Relaxed structures from a DFT study of an As dangling bond (backed by two Ga and one Al) near the interface of Al2O3 on As-terminated GaAs(001)

They can include metastable forms and reference structures, such as a clean host or a free molecule. Learned potentials proposed many of the starting structures, and made any amorphous part.

A reaction's end (Al56As56Ga48H5O78, charge +1), relaxed in HSE06:
243
Lattice="11.3358 0 0 0 11.3358 0 -0.0883 -0.3394 31.3893" pbc="T T T"
As 3.599 3.533 0.258
As 1.043 6.48 0.254
As 7.502 7.19 0.331
As 0.872 0.412 0.372
As 10.316 10.074 0.543
H 11.287 5.476 0.571
As 4.862 10.125 0.747
As 6.54 0.572 0.919
Ga 8.219 4.931 1.029
Ga 11.132 2.504 1.645
Ga 5.323 2.65 1.748
Ga 2.673 5.275 1.686
Ga 0.074 8.139 1.731
Ga 5.872 8.124 1.894
Ga 2.755 11.013 1.885
Ga 8.553 10.95 2.086
H 9.123 5.998 2.604
As 7.035 3.925 3.01
As 4.193 6.735 3.059
As 1.29 3.86 3.154
As 4.101 1.159 3.291
As 9.924 1.153 3.31
As 1.437 9.496 3.257
As 10.037 6.935 3.389
As 7.123 9.529 3.44
Ga 5.63 5.347 4.5
Ga 8.415 2.562 4.605
Ga 2.863 8.085 4.645
Ga 2.696 2.553 4.695
Ga 0.001 5.276 4.677
Ga 0.006 10.986 4.657
Ga 5.596 11.042 4.668
Ga 8.498 8.164 4.865
As 7.04 1.124 6.043
As 4.224 3.96 6.003
As 1.369 1.07 6.101
As 9.838 3.932 6.06
As 1.425 6.707 6.067
As 7.009 6.684 6.071
As 4.21 9.575 6.054
As 9.95 9.617 6.138
Ga 5.613 2.534 7.454
Ga 11.262 2.49 7.486
Ga 2.835 5.327 7.508
Ga 8.443 5.318 7.518
Ga 0.016 8.141 7.497
Ga 5.629 8.167 7.481
Ga 2.804 10.989 7.508
Ga 8.469 11.04 7.495
As 4.231 1.099 8.879
As 9.873 1.094 8.929
As 1.378 3.899 8.88
As 7.027 3.904 8.911
As 4.224 6.768 8.915
As 9.89 6.75 8.88
As 1.398 9.559 8.913
As 7.058 9.587 8.88
Ga 2.801 2.493 10.317
Ga 8.447 2.504 10.345
Ga 11.291 5.319 10.303
Ga 5.645 5.356 10.326
Ga 8.477 8.164 10.309
Ga 5.659 11.031 10.307
Ga 11.292 10.962 10.317
Ga 2.804 8.164 10.355
As 1.387 1.041 11.694
As 4.221 3.947 11.713
As 9.834 3.961 11.733
As 1.376 6.71 11.73
As 7.084 6.745 11.746
As 4.233 9.622 11.708
As 9.86 9.567 11.748
As 7.076 1.072 11.769
Ga 11.244 2.456 13.027
Ga 5.678 2.573 13.121
Ga 11.251 8.089 13.128
Ga 5.68 8.227 13.09
Ga 2.796 5.316 13.181
Ga 2.826 11.015 13.165
Ga 8.483 10.983 13.234
Ga 8.443 5.34 13.269
As 1.352 3.773 14.447
As 4.252 1.197 14.502
As 4.289 6.818 14.503
As 1.373 9.497 14.47
As 9.947 1.096 14.555
As 7.03 9.544 14.63
As 7.031 3.891 14.698
As 9.901 6.738 14.687
Ga 11.22 5.04 15.917
Ga 2.825 8.177 15.92
Ga 0.101 10.974 15.917
Ga 5.656 11.137 15.917
Ga 2.789 2.501 16.006
Ga 5.485 5.317 16.029
Ga 8.531 2.431 16.101
Ga 8.532 8.233 16.142
As 1.923 6.066 17
As 3.685 10.208 17.148
As 9.539 10.186 17.146
As 1.852 0.604 17.403
As 3.69 4.36 17.437
As 10.133 3.585 17.514
As 7.052 6.684 17.503
As 7.031 1.026 17.558
H 5.935 2.112 17.733
H 1.456 6.332 18.413
Al 8.702 5.208 18.583
Al 10.035 9.842 19.407
Al 4.239 10.252 19.492
O 9.74 6.114 19.681
Al 6.395 7.389 19.721
O 10.9 8.333 19.941
O 5.062 8.721 20.003
O 5.306 0.279 20.083
O 8.19 4.338 20.144
O 8.408 10.13 20.115
O 2.235 7.485 20.233
O 2.571 10.3 20.166
Al 7.272 0.127 20.267
O 2.731 1.985 20.252
Al 1.482 0.566 20.389
O 5.482 3.239 20.412
O 5.129 6.251 20.447
Al 1.19 9.069 20.386
O 0.062 10.65 20.41
O 8.262 1.6 20.552
Al 4.445 1.787 20.559
O 0.264 1.958 20.592
O 0.362 4.629 20.612
Al 3.943 7.544 20.696
Al 7.251 3.065 20.799
O 2.846 4.677 20.801
Al 1.555 5.903 20.781
O 7.747 7.746 20.784
Al 1.537 3.261 20.924
Al 9.892 4.759 20.907
Al 9.594 7.422 20.904
Al 4.596 4.688 21.119
Al 9.99 1.662 21.27
Al 7.879 9.242 21.842
O 9.698 3.269 22.05
O 9.611 8.903 22.135
O 7.208 10.919 22.102
O 9.746 6.056 22.157
O 1.065 9.048 22.159
O 1.78 0.614 22.261
O 4.405 1.688 22.33
O 3.776 7.713 22.431
Al 10.939 10.125 22.359
O 10.151 0.407 22.486
O 1.334 6.365 22.499
O 7.013 2.904 22.576
O 4.853 4.516 22.836
O 1.486 3.437 22.869
Al 3.408 0.381 22.997
Al 2.082 7.911 22.998
O 4.139 10.231 22.961
O 6.691 8.525 23.16
Al 4.95 8.803 23.257
Al 5.449 2.609 23.418
Al 8.572 3.06 23.394
Al 1.353 1.792 23.541
Al 7.523 0.228 23.727
Al 1.314 5.049 23.676
Al 9.539 5.93 23.875
O 8.646 1.55 24.213
O 11.214 10.333 24.166
O 8.495 4.507 24.348
O 6.026 0.935 24.35
O 8.758 7.382 24.45
Al 10.058 0.412 24.495
O 2.744 1.121 24.473
O 8.666 10.419 24.544
O -0.021 1.805 24.586
Al 4.603 5.048 24.565
O 11.102 5.355 24.628
O 2.763 5.592 24.567
O 2.07 8.474 24.658
Al 6.75 7.662 24.804
O 4.951 3.314 24.926
O 4.94 8.236 24.929
O 6.285 5.93 25.006
Al 9.125 8.89 25.311
Al 0.79 9.52 25.367
Al 7.499 4.886 25.807
Al 3.495 8.994 25.783
O 4.251 10.591 25.941
Al 5.617 0.357 25.973
Al 2.862 0.532 26.152
Al 2.731 6.029 26.343
O 7.591 8.513 26.254
O 10.741 8.749 26.263
Al 0.009 1.979 26.359
Al 10.825 5.11 26.448
O 1.914 10.339 26.38
O 10.325 0.519 26.474
O 4.139 5.026 26.47
O 8.994 5.597 26.592
Al 4.729 3.376 26.694
O 4.469 1.509 26.819
O 1.731 1.866 26.791
O 6.979 0.038 26.918
O 6.552 3.827 26.931
O 1.135 5.614 26.94
O 3.171 7.673 26.949
O 10.638 3.457 26.957
Al 7.737 8.402 27.978
Al 11.136 8.683 28.068
Al 10.356 0.323 28.231
O 3.751 3.136 28.407
Al 8.835 5.637 28.365
Al 1.768 2.361 28.53
O 7.442 6.742 28.495
Al 6.948 0.123 28.626
O 10.551 5.486 28.65
O 9.436 8.602 28.598
Al 4.457 1.377 28.712
O 11.247 1.76 28.693
Al 6.8 3.563 28.693
O 1.043 7.613 28.666
Al 2.959 7.703 28.737
O 0.197 10.336 28.652
O 8.458 4.022 28.871
Al 1.047 5.733 28.865
O 5.154 -0.256 29
O 6.235 1.92 28.971
Al 10.585 3.521 28.981
O 8.827 0.041 29.068
O 2.678 0.88 29.052
O 1.088 3.89 29.114
O 2.904 5.903 29.084
O 7.163 9.538 29.225
O 4.848 7.795 29.282
O 5.65 4.853 29.365
O 2.933 9.419 29.375
Al 1.751 10.749 29.529
Al 3.894 4.482 29.606
Al 6.1 6.56 29.706
Al 4.734 9.543 29.74
Al 8.86 9.771 29.892
H 6.838 0.394 30.855
As 9.551 2.98 31.316

A reaction's end (Al56As56Ga48H5O78, charge +1), relaxed in HSE06:
243
Lattice="11.3358 0 0 0 11.3358 0 -0.0883 -0.3394 31.3893" pbc="T T T"
As 10.156 4.017 0.173
As 3.571 3.572 0.274
As 7.52 7.37 0.315
As 0.851 0.388 0.381
H 11.234 5.038 0.446
As 1.825 7.213 0.375
As 10.316 10.031 0.569
As 4.829 10.165 0.739
As 6.525 0.591 0.917
Ga 8.501 5.433 1.542
Ga 11.288 2.478 1.716
Ga 5.337 2.703 1.739
Ga 2.772 5.371 1.72
Ga 0.119 8.131 1.857
Ga 5.881 8.214 1.905
Ga 2.749 11.039 1.91
Ga 8.559 10.953 2.08
As 7.055 3.985 3.004
As 9.9 6.743 3.145
As 4.279 6.781 3.128
As 1.37 3.922 3.17
As 4.129 1.196 3.292
As 9.918 1.193 3.29
As 1.445 9.561 3.331
As 7.144 9.57 3.466
Ga 8.421 2.619 4.601
Ga 11.292 5.322 4.6
Ga 5.689 5.375 4.555
Ga 2.753 2.602 4.711
Ga 2.887 8.124 4.672
Ga 8.583 8.11 4.742
Ga 0.013 11.047 4.682
Ga 5.617 11.079 4.684
As 7.065 1.159 6.043
As 4.261 3.993 6.031
As 1.41 6.721 6.027
As 1.393 1.127 6.104
As 9.865 3.962 6.053
As 7.077 6.729 6.071
As 4.236 9.609 6.071
As 9.954 9.608 6.087
Ga 11.28 2.526 7.489
Ga 5.642 2.558 7.469
Ga 8.476 5.343 7.518
Ga 2.827 5.356 7.491
Ga 0.031 8.165 7.47
Ga 5.667 8.192 7.474
Ga 2.817 11.023 7.506
Ga 8.487 11.036 7.464
As 4.249 1.123 8.883
As 9.887 1.101 8.906
As 1.392 3.928 8.886
As 7.055 3.931 8.913
As 4.238 6.79 8.892
As 9.917 6.777 8.878
As 1.41 9.579 8.898
As 7.079 9.611 8.882
Ga 2.815 2.514 10.315
Ga 8.466 2.512 10.333
Ga -0.03 5.343 10.305
Ga 5.653 5.376 10.314
Ga 2.82 8.183 10.338
Ga 8.495 8.18 10.304
Ga 5.673 11.048 10.305
Ga 11.303 10.978 10.304
As 1.397 1.056 11.686
As 4.235 3.965 11.71
As 9.848 3.973 11.726
As 1.394 6.732 11.726
As 7.094 6.761 11.738
As 4.244 9.637 11.702
As 9.874 9.583 11.743
As 7.09 1.088 11.766
Ga 11.254 2.467 13.021
Ga 5.688 2.586 13.115
Ga 11.262 8.103 13.122
Ga 5.688 8.239 13.083
Ga 2.806 5.33 13.175
Ga 2.834 11.027 13.157
Ga 8.493 10.994 13.227
Ga 8.45 5.348 13.258
As 1.363 3.784 14.442
As 4.26 1.208 14.497
As 4.296 6.829 14.499
As 1.381 9.509 14.466
As 9.956 1.105 14.551
As 7.037 9.555 14.625
As 7.039 3.9 14.695
As 9.908 6.747 14.678
Ga 11.224 5.046 15.909
Ga 2.829 8.185 15.914
Ga 0.107 10.983 15.914
Ga 5.66 11.145 15.912
Ga 2.795 2.509 16.002
Ga 5.488 5.324 16.021
Ga 8.536 2.435 16.096
Ga 8.538 8.24 16.133
As 1.927 6.071 16.997
As 3.687 10.213 17.142
As 9.544 10.191 17.143
As 1.856 0.61 17.403
As 3.695 4.368 17.435
As 10.14 3.586 17.506
As 7.051 6.688 17.496
As 7.034 1.028 17.558
H 5.936 2.113 17.738
H 1.455 6.331 18.411
Al 8.695 5.199 18.565
Al 10.031 9.832 19.4
Al 4.231 10.239 19.485
O 9.73 6.104 19.667
Al 6.384 7.376 19.714
O 10.893 8.322 19.939
O 5.052 8.707 20
O 5.3 0.262 20.082
O 8.183 4.32 20.128
O 8.403 10.113 20.111
O 2.229 7.474 20.231
O 2.565 10.287 20.166
Al 7.267 0.112 20.255
O 2.724 1.971 20.257
Al 1.478 0.551 20.388
O 5.473 3.222 20.407
O 5.12 6.237 20.448
Al 1.183 9.056 20.386
O 0.055 10.636 20.413
O 8.259 1.581 20.55
Al 4.439 1.768 20.56
O 0.258 1.941 20.593
O 0.353 4.614 20.604
Al 3.936 7.531 20.698
Al 7.245 3.047 20.785
O 2.835 4.663 20.798
Al 1.545 5.891 20.767
O 7.731 7.732 20.784
Al 1.528 3.247 20.918
Al 9.881 4.742 20.887
Al 9.58 7.41 20.889
Al 4.586 4.671 21.11
Al 9.983 1.643 21.267
Al 7.866 9.226 21.84
O 9.691 3.254 22.043
O 9.724 6.041 22.135
O 9.598 8.884 22.133
O 7.198 10.902 22.098
O 1.058 9.034 22.161
O 1.773 0.597 22.267
O 4.399 1.67 22.332
O 3.766 7.699 22.434
Al 10.928 10.103 22.357
O 10.145 0.388 22.488
O 1.322 6.352 22.486
O 7.005 2.885 22.564
O 4.84 4.486 22.831
O 1.473 3.418 22.867
Al 3.399 0.371 23.007
Al 2.072 7.893 22.999
O 4.115 10.214 22.987
O 6.674 8.513 23.17
Al 4.931 8.789 23.271
Al 5.445 2.595 23.413
Al 8.562 3.04 23.383
Al 1.339 1.774 23.539
Al 7.506 0.209 23.723
Al 1.31 5.034 23.656
Al 9.512 5.917 23.844
O 8.634 1.532 24.208
O 11.188 10.299 24.171
O 8.479 4.49 24.336
O 6.012 0.914 24.352
Al 10.038 0.384 24.488
O 2.733 1.121 24.482
O 2.761 5.577 24.548
O 8.75 7.363 24.451
O 8.646 10.401 24.547
O -0.034 1.768 24.589
Al 4.598 5.027 24.556
O 11.077 5.328 24.584
O 2.049 8.435 24.667
Al 6.73 7.652 24.811
O 4.992 3.306 24.934
O 4.919 8.22 24.944
O 6.273 5.918 24.999
Al 9.114 8.872 25.312
Al 0.772 9.486 25.37
Al 7.481 4.869 25.794
Al 3.47 8.986 25.808
Al 5.61 0.345 25.98
O 4.244 10.578 25.959
Al 2.853 0.513 26.156
Al 2.736 6.033 26.321
O 7.581 8.488 26.259
O 10.722 8.729 26.277
Al -0.015 1.942 26.355
Al 10.794 5.079 26.376
O 1.909 10.313 26.361
O 10.299 0.497 26.501
O 4.129 5.01 26.453
O 8.98 5.558 26.589
Al 4.734 3.368 26.702
O 4.459 1.502 26.82
O 1.695 1.82 26.821
O 6.977 0.041 26.925
O 10.63 3.438 26.933
O 1.112 5.592 26.857
O 6.559 3.831 26.957
O 3.148 7.661 26.975
Al 7.727 8.369 27.983
Al 11.113 8.668 28.086
Al 10.321 0.296 28.265
O 3.771 3.129 28.409
Al 8.828 5.598 28.363
O 7.441 6.702 28.503
Al 6.935 0.094 28.634
Al 1.731 2.331 28.55
O 10.547 5.474 28.639
O 9.414 8.587 28.617
Al 4.452 1.374 28.719
O 11.171 1.763 28.744
Al 6.812 3.548 28.713
Al 1.047 5.687 28.708
O 1.008 7.561 28.658
O 0.193 10.323 28.659
Al 2.934 7.675 28.793
Al 10.551 3.525 28.927
O 8.508 3.952 28.897
O 5.14 -0.261 28.998
O 6.242 1.909 28.987
O 2.87 5.845 29.019
O 8.799 0.003 29.125
O 2.664 0.882 29.08
O 1.062 3.882 29.068
O 7.119 9.509 29.206
O 4.824 7.764 29.304
O 2.928 9.424 29.335
O 5.67 4.841 29.399
Al 1.746 10.735 29.547
Al 3.901 4.471 29.608
Al 6.102 6.556 29.743
Al 4.724 9.527 29.731
Al 8.801 9.706 29.952
H 6.825 0.399 30.849
H 0.776 6.028 30.912
